Relaxed structures: C2/m NbAs2(20-1) on R3m MoS2(0001)

4 cells of NbAs2(20-1) on 11 of MoS2(0001), with [132] along [41-50]; the film is strained by +4.9% and −1.8% in the plane and −0.5% along its normal. The learned potential PET-MAD placed the film on the substrate, for up to three pairs of terminations. DFT then relaxed up to 6 Å on each side of the interface, with the rest of the substrate held and the rest of the film rigid, and the same atoms of each slab alone.

The interface (48 As, 44 Mo, 24 Nb and 88 S atoms), relaxed in r2SCAN+rVV10:
204
Lattice="-1.5888 8.2555 0 -11.1214 -2.7519 0 0 0 50.4" pbc="T T F"
S -9.535 -1.825 7.113
S -11.123 0.927 7.113
S -7.946 0.927 7.113
S -4.768 0.927 7.113
S -1.591 0.927 7.113
S -9.535 3.678 7.113
S -6.357 3.678 7.113
S -3.18 3.678 7.113
S -7.946 6.43 7.113
S -4.768 6.43 7.113
S -1.591 6.43 7.113
Mo -9.535 0.009 8.668
Mo -6.358 0.009 8.668
Mo -3.18 0.009 8.668
Mo -0.003 0.009 8.668
Mo -11.124 2.76 8.668
Mo -7.946 2.76 8.668
Mo -4.769 2.76 8.668
Mo -1.591 2.76 8.668
Mo -9.535 5.512 8.668
Mo -6.358 5.512 8.668
Mo -3.18 5.512 8.668
S -9.535 -1.824 10.222
S -11.123 0.928 10.222
S -7.946 0.927 10.222
S -4.768 0.928 10.222
S -1.591 0.927 10.222
S -9.535 3.679 10.222
S -6.357 3.679 10.222
S -3.179 3.679 10.222
S -7.946 6.431 10.222
S -4.768 6.431 10.222
S -1.591 6.431 10.222
S -9.533 0 13.257
S -6.355 0 13.257
S -3.178 0 13.257
S 0 0 13.257
S -11.121 2.752 13.257
S -7.944 2.752 13.257
S -4.766 2.752 13.257
S -1.589 2.752 13.257
S -9.533 5.504 13.257
S -6.355 5.504 13.257
S -3.178 5.504 13.257
Mo -11.121 -0.917 14.811
Mo -7.944 -0.917 14.811
Mo -4.766 -0.917 14.811
Mo -9.533 1.835 14.811
Mo -6.355 1.835 14.811
Mo -3.178 1.835 14.811
Mo -11.121 4.586 14.811
Mo -7.944 4.586 14.811
Mo -4.766 4.586 14.811
Mo -1.589 4.586 14.811
Mo -3.178 7.338 14.811
S -9.533 0 16.366
S -6.355 0 16.366
S -3.178 0 16.366
S 0 0 16.366
S -11.121 2.752 16.366
S -7.944 2.752 16.366
S -4.766 2.752 16.366
S -1.589 2.752 16.366
S -9.533 5.504 16.366
S -6.355 5.504 16.366
S -3.178 5.504 16.366
S -11.121 -0.917 19.459
S -7.944 -0.917 19.459
S -4.766 -0.917 19.459
S -9.533 1.835 19.459
S -6.355 1.835 19.459
S -3.178 1.835 19.459
S -11.121 4.586 19.459
S -7.944 4.586 19.459
S -4.766 4.586 19.459
S -1.589 4.586 19.459
S -3.178 7.338 19.459
Mo -9.533 -1.835 21.014
Mo -11.122 0.917 21.014
Mo -7.944 0.917 21.014
Mo -4.766 0.917 21.014
Mo -1.589 0.917 21.014
Mo -9.533 3.669 21.014
Mo -6.355 3.669 21.014
Mo -3.178 3.669 21.014
Mo -7.944 6.421 21.014
Mo -4.766 6.421 21.014
Mo -1.589 6.421 21.014
S -11.121 -0.917 22.569
S -7.944 -0.917 22.569
S -4.766 -0.917 22.569
S -9.533 1.835 22.569
S -6.355 1.835 22.569
S -3.178 1.835 22.569
S -11.121 4.586 22.569
S -7.944 4.586 22.569
S -4.766 4.586 22.569
S -1.589 4.586 22.569
S -3.178 7.338 22.569
S -7.952 0.902 25.55
S -9.544 3.653 25.543
S -7.935 6.422 25.548
S -9.545 -1.848 25.551
S -11.139 0.9 25.568
S -4.76 0.915 25.572
S -1.594 0.91 25.586
S -6.358 3.661 25.557
S -3.179 3.66 25.576
S -4.766 6.422 25.569
S -1.597 6.412 25.568
Mo -9.541 -0.012 27.105
Mo -6.362 0 27.108
Mo -3.179 -0.008 27.135
Mo -11.124 2.736 27.113
Mo -7.958 2.736 27.096
Mo -4.776 2.747 27.121
Mo -1.594 2.741 27.138
Mo -9.526 5.494 27.085
Mo -6.358 5.498 27.111
Mo -3.189 5.498 27.121
Mo -1.591 8.244 27.124
S -9.51 -1.851 28.643
S -9.535 3.668 28.649
S -7.948 6.423 28.65
S -11.116 0.905 28.692
S -7.962 0.908 28.666
S -4.779 0.916 28.682
S -1.584 0.903 28.703
S -6.387 3.658 28.656
S -3.195 3.672 28.677
S -4.777 6.407 28.687
S -1.588 6.402 28.667
As -10.016 -0.977 31.594
As -2.054 3.159 31.587
As -5.222 4.482 31.565
As -8.44 5.828 31.621
As -6.851 1.041 31.737
As -10.046 2.4 31.735
As -3.687 -0.316 31.78
As -2.106 6.571 31.831
Nb -1.326 0.763 32.365
Nb -4.51 2.104 32.413
Nb -7.686 3.432 32.403
Nb -10.864 4.841 32.405
Nb -7.991 -0.841 33.441
Nb -3.225 4.662 33.444
Nb -6.395 6.03 33.418
Nb -11.167 0.535 33.476
As -5.561 0.25 34.002
As -8.737 1.619 34.017
As -11.873 2.998 34.02
As -3.947 7.15 33.97
As -10.44 -1.914 34.272
As -2.505 2.218 34.273
As -5.686 3.586 34.278
As -8.855 4.95 34.264
As -8.157 -1.088 36.156
As -11.33 0.292 36.169
As -3.39 4.418 36.159
As -6.565 5.793 36.151
As -5.157 0.879 36.398
As -8.335 2.255 36.398
As -11.512 3.631 36.398
As -3.568 7.759 36.398
Nb -10.638 -2.16 36.991
Nb -2.694 1.968 36.991
Nb -5.872 3.344 36.991
Nb -9.049 4.72 36.991
Nb -6.137 -0.993 38.075
Nb -9.314 0.383 38.075
Nb -1.37 4.51 38.075
Nb -4.548 5.886 38.075
As -3.678 0.096 38.667
As -6.855 1.472 38.667
As -10.033 2.848 38.667
As -2.089 6.975 38.667
As -8.64 -2.089 38.899
As -0.696 2.039 38.899
As -3.874 3.415 38.899
As -7.051 4.791 38.899
As -6.32 -1.198 40.762
As -9.498 0.178 40.762
As -1.554 4.306 40.762
As -4.731 5.682 40.762
As -3.315 0.729 41.03
As -6.493 2.105 41.03
As -9.67 3.481 41.03
As -1.726 7.609 41.03
Nb -0.87 1.825 41.61
Nb -4.047 3.201 41.61
Nb -7.225 4.577 41.61
Nb -10.402 5.952 41.61
Nb -7.516 0.269 42.651
Nb -10.694 1.645 42.651
Nb -2.75 5.773 42.651
Nb -5.928 7.149 42.651
As -1.977 -0.052 43.247
As -5.155 1.323 43.247
As -8.332 2.699 43.247
As -11.51 4.075 43.247
As -9.954 -0.74 43.457
As -2.01 3.388 43.457
As -5.187 4.764 43.457
As -8.365 6.14 43.457

The strained slab of C2/m NbAs2(20-1) alone (48 As and 24 Nb atoms), relaxed in r2SCAN+rVV10:
72
Lattice="-1.5888 8.2555 0 -11.1214 -2.7519 0 0 0 25.6" pbc="T T F"
As -10.039 -0.987 6.821
As -2.095 3.141 6.821
As -5.272 4.517 6.821
As -8.45 5.892 6.821
As -3.707 -0.31 7.048
As -6.884 1.065 7.048
As -10.062 2.441 7.048
As -2.118 6.569 7.047
Nb -1.35 0.748 7.673
Nb -4.527 2.124 7.674
Nb -7.705 3.499 7.674
Nb -10.883 4.875 7.674
Nb -8.02 -0.835 8.709
Nb -11.197 0.541 8.709
Nb -3.253 4.669 8.709
Nb -6.431 6.045 8.709
As -5.57 0.262 9.257
As -8.747 1.638 9.257
As -11.925 3.014 9.257
As -3.981 7.142 9.257
As -10.471 -1.902 9.545
As -2.527 2.226 9.545
As -5.704 3.602 9.545
As -8.882 4.978 9.545
As -8.188 -1.071 11.427
As -11.365 0.305 11.427
As -3.422 4.433 11.427
As -6.599 5.809 11.427
As -2.015 -0.482 11.666
As -5.192 0.894 11.666
As -8.37 2.27 11.666
As -11.547 3.646 11.666
Nb -10.673 -2.145 12.259
Nb -2.729 1.983 12.259
Nb -5.907 3.359 12.259
Nb -9.085 4.735 12.259
Nb -6.172 -0.978 13.343
Nb -9.35 0.398 13.343
Nb -1.406 4.526 13.343
Nb -4.583 5.902 13.343
As -3.713 0.111 13.935
As -6.891 1.487 13.935
As -10.068 2.863 13.935
As -2.124 6.991 13.935
As -8.675 -2.073 14.166
As -0.732 2.054 14.166
As -3.909 3.431 14.166
As -7.087 4.806 14.166
As -6.355 -1.182 16.03
As -9.533 0.194 16.03
As -1.589 4.322 16.03
As -4.766 5.698 16.03
As -3.35 0.745 16.298
As -6.528 2.121 16.298
As -9.706 3.497 16.298
As -1.762 7.624 16.298
Nb -0.905 1.84 16.878
Nb -4.082 3.216 16.878
Nb -7.26 4.592 16.878
Nb -10.438 5.968 16.878
Nb -7.552 0.285 17.919
Nb -10.729 1.661 17.919
Nb -2.785 5.789 17.919
Nb -5.963 7.165 17.919
As -2.012 -0.037 18.514
As -5.19 1.339 18.514
As -8.367 2.715 18.514
As -11.545 4.091 18.514
As -9.989 -0.724 18.725
As -2.045 3.403 18.725
As -5.222 4.779 18.725
As -8.4 6.155 18.725
